Relaxed structures: amorphous Si10Se76S14

A learned potential made each cell by melting and quenching, and DFT then relaxed it at 0 K.

A cell of the glass, with its volume free (14 S, 76 Se and 10 Si atoms), relaxed in r2SCAN+rVV10:
100
Lattice="14.53 0 0 0 14.53 0 0 0 14.53" pbc="T T T"
Se 7.275 3.213 0.162
Se 4.669 12.876 0.229
Se 10.989 2.923 0.306
Se 6.896 8.992 0.332
Si 10.352 0.741 0.52
Se 7.129 5.549 0.608
Se 12.641 5.963 0.749
Se 14.027 11.144 0.754
Se 10.184 8.645 1.023
Si 2.494 13.019 0.953
Se 3.365 1.725 1.357
Se 14.391 2.784 1.395
Se 0.078 7.082 1.391
Se 5.067 5.673 1.685
Se 1.681 11.014 1.739
Si 8.287 13.937 1.89
Se 1.995 3.417 2.166
S 8.417 11.827 2.222
Se 12.419 11.374 2.473
S 9.978 0.476 2.609
Se 11.635 9.157 2.749
Se 2.622 14.44 2.714
Se 6.375 14.373 3.045
Se 4.887 10.934 3.282
Se 13.283 2.136 3.363
Si 6.772 12.163 3.546
Se 13.145 14.323 3.544
S 9.101 4.018 3.978
Se 5.344 5.285 3.961
Se 5.508 2.926 4.201
Se 0.208 5.259 4.52
Se 0.277 9.047 4.647
S 8.717 7.449 5.007
Se 3.242 8.204 4.976
Se 0.154 13.369 5.024
Si 7.556 3.091 5.175
Se 13.516 7.153 5.227
Si 5.397 10.456 5.469
Si 9.035 5.4 5.575
Se 5.557 8.198 5.674
Se 7.323 11.662 5.71
Se 8.154 0.992 5.85
Se 11.394 9.532 6.09
Se 0.688 3.911 6.376
S 0.676 10.042 6.589
S 13.293 2.799 6.715
Si 10.016 7.808 6.666
S 7.477 4.547 6.754
Se 10.962 5.704 6.78
Si 2.72 9.455 6.814
S 3.968 11.199 6.884
S 3.496 5.26 6.997
Se 4.164 0.206 7.19
Se 9.911 1.789 7.229
Se 13.778 13.71 7.161
Se 11.616 12.837 7.38
Se 1.943 6.447 8.076
Se 2.84 1.81 8.177
Se 11.71 10.657 8.179
Se 4.247 3.736 8.386
Se 8.823 8.191 8.586
Se 12.641 3.121 8.76
Se 3.126 8.36 8.776
S 8.536 13.205 9.034
Se 8.701 2.188 9.186
Se 4.986 14.184 9.422
Se 6.482 12.443 9.487
Se 13.824 1.199 9.739
Se 9.878 5.058 9.981
Se 10.517 7.354 10.007
Se 1.521 13.113 10.271
Se 9.169 0.217 10.444
Se 1.542 4.175 10.537
Se 13.743 12.537 10.804
Se 6.15 5.362 11.095
Se 14.284 5.529 11.247
Se 14.183 10.279 11.157
Se 5.639 3.114 11.44
Se 8.085 9.906 11.49
Se 4.008 6.353 11.617
Se 10.457 10.006 11.565
Se 10.776 12.312 11.789
Se 14.038 1.608 11.988
Se 9.036 4.521 12.099
Se 4.487 8.584 12.123
Se 1.682 2.568 12.232
Se 0.882 7.297 12.295
Si 2.043 12.472 12.38
Se 10.935 3.074 12.494
Se 4.325 12.289 12.482
S 1.154 10.528 12.811
S 5.391 2.862 13.619
Se 7.542 10.818 13.561
S 1.368 13.849 13.871
Se 11.627 7.598 13.972
Se 8.347 0.018 14.208
Se 11.224 12.147 14.159
Se 1.63 6.357 14.32
S 12.048 14.189 14.314
Se 4.579 8.899 14.43

A cell of the glass, with its volume free (14 S, 76 Se and 10 Si atoms), relaxed in r2SCAN+rVV10:
100
Lattice="14.4615 0 0 0 14.4615 0 0 0 14.4615" pbc="T T T"
Se 10.942 0.332 0.159
Se 12.623 3.556 0.186
Se 1.752 3.295 0.311
S 10.785 6.747 0.749
Se 14.08 8.195 0.832
Se 5.675 13.604 0.784
Si 13.143 10.282 1.02
Se 8.823 0.093 1.162
S 7.629 5.256 1.536
Se 3.462 13.285 1.517
Si 11.735 1.971 1.58
Se 14.379 4.244 1.567
Se 3.379 4.346 1.576
Se 5.099 7.576 1.718
Se 0.051 11.964 1.7
Si 12.207 7.702 2.032
Se 9.098 12.275 1.97
Se 3.595 11.04 2.174
Si 9.426 6.141 2.283
Se 9.758 2.618 2.555
Se 11.522 9.843 2.553
Se 5.938 1.776 2.875
Si 6.734 6.583 2.973
Se 13.308 1.402 3.15
Se 3.757 2.548 3.108
Se 7.316 11.955 3.368
Se 8.546 7.895 3.466
Se 3.617 8.117 3.526
Se 10.478 4.646 3.665
Se 12.089 13.899 3.739
Se 12.684 6.525 3.931
Se 2.844 11.201 4.515
Se 7.092 2.93 4.616
Se 1.668 13.141 4.656
Se 14.175 8.286 4.798
Se 5.868 5.687 4.908
S 3.296 0.22 5.097
Se 10.335 0.063 5.166
Se 5.197 7.984 5.267
Se 1.472 7.011 5.498
Se 8.299 11.861 5.612
Se 11.633 2.708 6.143
Se 2.356 3.603 6.206
Se 11.928 10.798 6.199
Se 10.522 8.968 6.298
Se 6.25 11.112 6.46
Si 2.381 1.355 6.639
Se 6.018 2.348 6.629
S 0.263 1.089 6.846
Se 13.148 4.467 6.787
S 9.783 3.616 6.957
Se 5.221 13.024 7.283
Se 11.295 14.182 7.321
Si 0.429 3.181 7.418
Se 7.574 0.946 7.685
Se 3.602 9.597 7.738
Se 0.882 6.478 7.857
Se 10.792 12.004 7.946
Se 11.509 7.597 7.954
Se 7.224 8.39 8.148
Se 0.249 10.665 8.147
Se 7.66 6.158 8.52
Se 3.453 0.959 8.636
Se 8.966 2.577 8.701
Se 4.096 4.649 8.776
S 2.811 6.595 8.78
Se 2.357 11.359 8.777
Se 5.197 8.86 9.373
Se 0.634 3.34 9.694
Se 11.653 9.179 9.715
Se 5.368 12.742 9.729
Si 1.636 1.325 9.973
Se 7.193 11.375 10.038
S 0.235 14.168 9.956
Se 13.917 9.373 10.072
S 12.42 5.755 10.504
S 5.186 5.184 10.573
Se 8.809 6.645 10.637
Se 8.992 12.704 10.841
S 11.408 4.087 10.931
Se 9.344 4.758 11.765
Se 2.176 7.601 11.876
S 2.363 1.144 11.97
Si 0.907 14.053 11.97
Se 4.035 4.225 12.245
Se 6.528 1.181 12.283
Se 13.181 6.715 12.382
S 0.848 6.023 12.515
Se 1.547 11.962 12.563
Se 6.088 8.29 12.653
Se 4.406 9.944 12.859
Se 5.345 13.7 12.889
Se 9.469 9.849 13.142
Se 8.893 12.152 13.113
Se 5.698 3.048 13.408
S 13.882 14.413 13.471
S 12.598 11.047 13.563
Se 2.655 8.847 13.928
Si 14.233 12.369 13.939
Se 7.67 8.914 14.276

A cell of the glass, with its volume free (14 S, 76 Se and 10 Si atoms), relaxed in r2SCAN+rVV10:
100
Lattice="14.5138 0 0 0 14.5138 0 0 0 14.5138" pbc="T T T"
Se 2.988 0.87 0.1
Se 7.737 14.149 0.056
Se 11.517 14.322 0.07
Se 1.052 2.149 0.196
Se 0.848 5.572 0.899
Si 9.631 13.862 1.272
Se 5.956 8.654 1.395
Se 3.084 5.138 1.596
Se 3.652 8.852 1.621
Se 1.46 12.246 1.714
Se 9.143 4.478 1.896
Se 10.146 11.81 2.058
Se 11.111 7.259 2.151
Se 12.737 8.99 2.167
Se 0.775 2.836 2.446
S 5.054 12.687 2.354
Se 9.126 8.352 2.633
Se 12.988 2.211 2.696
S 5.627 2.337 2.669
S 0.403 13.823 2.876
Se 9.25 0.832 2.962
Si 3.232 11.848 3.155
Se 7.488 5.264 3.405
S 3.394 9.779 3.636
Se 8.304 11.657 3.55
Se 3.905 1.433 3.692
Se 3.328 6.097 3.711
Se 13.225 12.863 3.885
Se 12.489 4.072 3.991
Se 13.951 8.52 4.115
Si 4.875 13.924 4.082
Se 6.835 3.256 4.337
Si 8.475 13.759 4.41
Se 2.836 4.3 5.135
Se 8.912 8.285 5.065
Se 3.144 12.881 5.18
S 6.601 14.297 5.302
Se 6.647 8.14 5.491
S 12.394 8.827 5.671
Se 5.941 10.408 5.743
Se 13.723 3.439 5.934
Se 13.944 11.974 5.933
S 10.762 1.247 5.989
Se 0.866 5.077 6.248
Se 11.564 6.867 6.162
Se 9.939 13.703 6.213
S 2.437 1.577 6.766
Se 9.59 4.361 6.754
Se 3.631 7.04 7.441
Se 0.674 9.1 7.434
Se 7.264 11.345 7.414
Se 13.2 13.475 7.604
Se 4.508 1.67 7.673
Si 10.131 2.328 7.709
Se 6.455 4.636 8.022
Se 13.02 6.128 7.974
Se 1.006 1.809 8.38
Si 8.534 5.363 8.547
Se 9.023 7.608 8.472
Se 2.763 8.96 8.466
Se 4.062 12.635 8.812
Se 3.188 5.243 8.861
Se 13.594 8.148 8.935
Se 0.497 14.086 8.939
S 8.588 1.539 8.957
S 11.622 2.643 9.217
Se 5.934 11.331 9.365
Se 6.981 8.339 9.466
Se 4.274 0.364 9.56
Se 5.203 4.932 10.046
Si 9.796 2.661 10.343
Se 13.996 10.879 10.362
Se 10.395 11.671 10.433
Se 9.087 4.805 10.69
Se 0.113 4.932 10.687
Se 11.543 13.718 10.717
Se 11.158 8.308 11.348
Se 2.901 11.22 11.322
Si 12.034 10.401 11.431
S 1.498 3.612 11.604
Se 6.905 7.616 11.68
Se 12.891 5.223 12.356
Se 2.282 7.09 12.42
Se 9.968 2.082 12.519
Si 0.009 11.381 12.519
Se 2.762 13.302 12.471
Si 10.369 14.35 12.574
Se 3.083 5.006 12.7
Se 8.561 12.962 12.673
S 0.528 13.451 12.75
Se 4.354 1.972 12.925
Se 12.869 7.453 12.893
Se 8.086 9.195 13.033
Se 1.802 10.142 13.178
S 12.627 10.945 13.433
Se 6.366 2.806 13.662
Se 6.154 5.148 14.303
Se 6.52 10.347 14.302
Se 8.414 5.535 14.403
S 1.009 7.459 14.392

A cell of the glass, with its volume free (14 S, 76 Se and 10 Si atoms), relaxed in r2SCAN+rVV10:
100
Lattice="14.521 0 0 0 14.521 0 0 0 14.521" pbc="T T T"
Si 3.583 4.36 0.309
Se 3.858 10.129 0.313
Se 12.922 10.33 0.933
Se 0.055 14.27 0.883
Si 5.189 11.84 1.02
Se 8.212 13.27 1.042
Se 5.06 3.021 1.396
Se 0.314 4.137 1.424
Se 7.144 8.382 1.351
S 4.055 13.62 1.401
Se 9.253 9.541 1.476
Se 9.663 2.882 1.653
Se 2.233 5.491 1.774
Se 11.678 4.034 2.013
S 7.229 0.423 2.136
Se 10.986 6.314 2.154
Se 0.066 11.252 2.327
Se 1.473 0.786 2.357
Si 5.549 13.848 2.931
Se 6.074 11.606 3.117
Se 0.238 2.633 3.188
Se 4.731 7.363 3.493
Si 7.032 7.585 3.477
S 7.943 5.693 3.916
S 10.402 13.641 3.931
Se 14.075 6.365 4.166
Se 11.224 1.129 4.31
Si 11.799 6.57 4.286
Se 14.228 10.222 4.391
Se 4.65 0.391 4.74
Se 4.64 5.27 4.658
Se 1.541 8.848 4.759
Se 3.239 10.566 4.762
Se 7.723 9.258 4.903
Se 11.335 8.69 5.052
Se 8.52 13.533 5.087
Se 6.045 2.237 5.307
Se 14.363 0.265 5.727
S 2.196 12.237 5.738
Se 10.982 4.985 5.758
Se 6.698 5.48 5.764
Se 2.35 3.304 6.166
Se 9.344 8.222 6.235
Se 12.167 0.949 6.453
Se 14.18 6.355 6.534
Se 13.066 4.302 6.703
Se 9.023 11.992 6.773
Se 1.468 1.253 7.035
Se 9.3 2.346 7.011
Se 7 1.662 7.412
Se 13.3 11.194 7.729
Si 2.913 12.015 7.742
Se 5.03 12.838 7.966
Se 2.039 4.585 8.113
Se 2.978 9.801 8.284
Se 4.454 0.527 8.662
Se 11.161 6.914 8.739
Se 9.813 13.155 8.667
Se 9.765 3.474 8.972
S 1.684 13.215 9.028
Se 8.055 8.959 9.216
Se 11.704 10.434 9.327
Si 14.445 12.085 9.491
Se 3.29 3.591 9.809
Se 9.117 6.826 9.798
Se 5.029 5.267 9.96
Se 10.87 1.632 10.103
Se 12.455 8.354 10.096
S 6.261 8.529 10.308
Se 8.208 13.009 10.348
Si 2.66 10.188 10.511
Se 7.451 0.738 10.646
Se 14.24 3.27 10.602
Se 13.226 13.714 10.562
S 5.264 0.503 10.711
Se 14.169 5.598 10.805
S 6.715 4.286 10.954
Se 0.473 10.51 11.037
S 4.032 11.57 11.412
Se 12.281 2.539 11.711
Se 3.1 8.306 11.709
Se 6.614 9.111 12.482
Se 9.688 10.959 12.49
Si 4.471 9.88 12.642
Se 13.063 12.69 12.715
Se 9.842 4.382 12.826
S 0.482 6.021 12.84
Si 6.394 4.621 13.082
Se 0.867 0.469 13.174
S 2.551 3.399 13.216
Se 10.823 12.864 13.285
S 2.804 1.348 13.442
Se 13.859 9.083 13.744
Se 6.05 2.475 13.836
Se 4.74 6.034 13.766
Se 9.806 2.265 13.934
Se 10.226 9.154 13.929
Se 8.225 5.645 13.969
S 6.746 12.384 14.138
Se 13.428 6.727 14.167

A cell of the glass, with its volume free (14 S, 76 Se and 10 Si atoms), relaxed in r2SCAN+rVV10:
100
Lattice="14.4538 0 0 0 14.4538 0 0 0 14.4538" pbc="T T T"
Se 4.236 3.957 0.015
Se 11.525 11.369 0.018
Se 6.747 0.009 0.148
Se 0.832 12.262 0.167
S 11.288 4.836 0.34
Se 9.074 14.096 0.421
Se 12.544 9.317 0.549
S 5.325 9.73 0.615
Se 9.651 1.966 0.703
Se 4.028 1.976 1.286
Se 10.653 8.16 1.3
Se 5.842 13.126 1.803
Se 2.018 11.293 1.899
Se 8.036 2.862 2.052
S 5.84 6.697 2.33
Si 5.87 8.813 2.479
Se 12.478 14.236 2.529
Se 2.299 5.849 2.741
Se 7.826 9.861 2.853
Se 13.82 3.366 3.174
Se 10.586 11.333 3.204
Se 4.794 2.509 3.422
Se 12.801 12.09 3.445
Se 1.532 13.132 3.421
Se 9.168 6.219 3.525
S 13.128 6.671 3.557
Si 4.132 6.878 3.601
Se 6.93 13.98 3.769
Se 4.144 9.161 3.915
Se 11.077 0.859 4.083
Se 8.613 2.915 4.442
S 7.716 4.9 4.562
Si 12.701 2.271 4.843
Se 2.875 2.609 4.781
Si 2.563 4.865 4.789
Si 13.553 4.983 4.775
Se 13.036 8.479 4.848
Si 8.581 9.461 4.959
Se 0.827 9.121 5.095
Se 9.96 7.626 5.211
S 9.778 11.199 5.339
Se 5.937 12.553 5.273
S 4.297 5.906 5.485
Se 2.338 12.428 5.497
Se 14.398 1.082 5.836
Se 11.888 4.052 6.045
S 4.108 13.64 5.999
Se 0.84 5.208 6.257
Se 6.9 9.404 6.502
Se 8.851 14.386 6.786
Se 12.175 12.696 7.212
Se 1.197 8.466 7.329
Si 13.314 0.176 7.614
Se 8.4 3.544 7.774
Se 7.437 1.42 7.984
Se 8.457 10.193 8.17
Si 10.595 14.023 8.208
Se 1.439 10.549 8.403
S 11.755 1.361 8.454
Se 4.311 2.995 8.55
Se 3.758 10.601 8.705
Se 11.013 7.422 8.934
Se 5.264 5.123 9.005
Se 0.692 14.386 8.984
Se 11.921 9.544 9.104
Se 14.369 3.168 9.599
Se 9.859 3.887 9.598
Se 3.37 6.362 9.564
Se 6.616 13.133 9.628
Se 8.796 7.399 9.802
Se 6.932 10.842 9.821
Se 10.221 12.897 10.156
Se 3.297 2.427 10.56
Se 0.038 5.253 10.714
Se 3.99 9.353 10.762
Se 14.035 14.176 11.049
Se 8.819 5.381 11.066
Se 8.329 13.935 11.069
Se 0.591 9.141 11.249
Se 12.907 10.113 11.168
Si 13.964 1.97 11.525
S 12.543 5.791 11.646
Se 2.862 12.727 11.701
Se 4.952 1.254 11.861
Se 3.286 5.712 11.894
Se 6.778 2.615 11.975
Se 4.572 11.157 12.175
S 12.05 2.439 12.355
Se 10.024 10.649 12.758
Se 0.549 7.612 13.145
Si 12.628 4.325 13.212
Se 4.226 7.352 13.175
Se 0.975 2.268 13.267
Se 7.909 11.219 13.439
S 2.394 13.548 13.655
Se 6.445 4.132 13.879
S 6.927 9.196 13.898
Se 10.177 6.64 14.052
S 0.078 4.121 14.167
Se 2.291 8.412 14.352

A cell of the glass, with its volume free (14 S, 76 Se and 10 Si atoms), relaxed in r2SCAN+rVV10:
100
Lattice="14.5692 0 0 0 14.5692 0 0 0 14.5692" pbc="T T T"
Si 12.011 0.323 0.012
S 2.19 5.716 0.039
Si 9.453 1.51 0.161
Si 13.797 10.391 0.228
Se 13.331 6.953 0.4
Si 4.156 5.576 0.848
Se 0.469 8.542 0.788
S 13.866 0.342 1.073
Se 10.203 14.164 1.179
S 8.448 3.045 1.291
Se 5.041 7.622 1.346
Se 5.155 11.091 1.302
S 3.575 0.51 1.494
Se 8.82 10.967 2.029
Se 12.723 11.392 1.978
Se 5.386 1.416 2.263
Se 10.064 4.106 2.328
Se 6.768 13.989 2.461
Se 0.423 3.371 2.709
Se 3.978 4.26 2.744
Se 3.279 10.844 2.708
Se 11.655 9.576 3.071
Se 2.197 14.463 3.139
Se 0.285 5.619 3.39
Se 7.454 9.462 3.361
Se 4.808 7.372 3.73
Se 13.029 2.587 3.787
S 5.586 5.332 3.853
Se 8.267 0.356 3.975
Se 13.403 8.553 4.233
Se 3.319 12.684 4.152
Se 11.439 13.645 4.365
Se 9.877 3.265 4.579
Se 13.692 13.712 4.86
Se 8.854 6.692 5.408
Se 8.173 10.199 5.433
Se 13.866 1.41 5.602
Se 10.653 5.193 5.633
Se 0.408 5.442 5.729
Se 2.915 2.777 5.789
Se 6.708 12.026 5.904
S 6.614 2.8 6.011
Se 7.163 0.577 6.051
Se 2.678 5.156 6.087
Se 13.788 9.876 6.141
Se 10.375 12.868 6.347
Si 4.783 2.667 7.102
Se 7.262 6.168 7.054
Se 10.843 1.864 7.505
Se 5.35 11.344 7.674
Se 1.339 13.89 7.815
Se 13.027 8.578 7.943
Se 10.707 8.837 7.927
Se 11.375 14.176 7.997
Se 4.915 0.65 8.244
Se 1.95 9.024 8.34
Se 4.581 4.43 8.576
Se 14.506 12.13 8.634
Se 8.956 2.511 8.676
Se 7.448 7.882 8.675
Se 10.306 11.008 8.829
Se 13.19 4.672 9.022
Se 4.099 8.439 8.987
S 1.625 2.595 9.527
Si 0.944 0.578 9.673
Se 6.184 12.212 9.7
Se 1.319 10.764 9.892
S 5.996 3.455 10.022
S 13.461 0.98 10.134
Si 14.207 2.977 10.196
Se 9.019 7.115 10.233
Se 4.932 1.584 10.456
Se 10.017 3.089 10.753
Se 7.226 10.443 10.847
Se 3.876 7.004 10.871
Se 9.508 10.995 11.016
Si 13.391 5.541 11.124
Se 2.037 13.915 11.278
Se 0.203 7.339 11.398
Se 7.426 6.213 11.793
S 11.614 6.353 12.021
Se 8.233 3.087 12.207
S 14.06 3.797 12.15
Se 4.937 8.232 12.535
Se 3.771 3.449 12.708
Si 13.055 7.718 12.845
Se 12.501 9.94 12.946
S 1.336 0.51 13.043
S 12.554 13.567 12.977
Se 7.987 0.878 13.134
Se 3.187 9.81 13.052
Se 4.43 11.665 13.705
Se 5.545 4.505 13.9
Si 14.446 13.789 13.919
S 11.319 2.238 13.97
Se 8.427 6.451 13.955
Se 9.556 8.454 13.952
Se 0.942 11.834 14.317
Se 2.178 3.493 14.45
Se 8.161 10.342 14.472
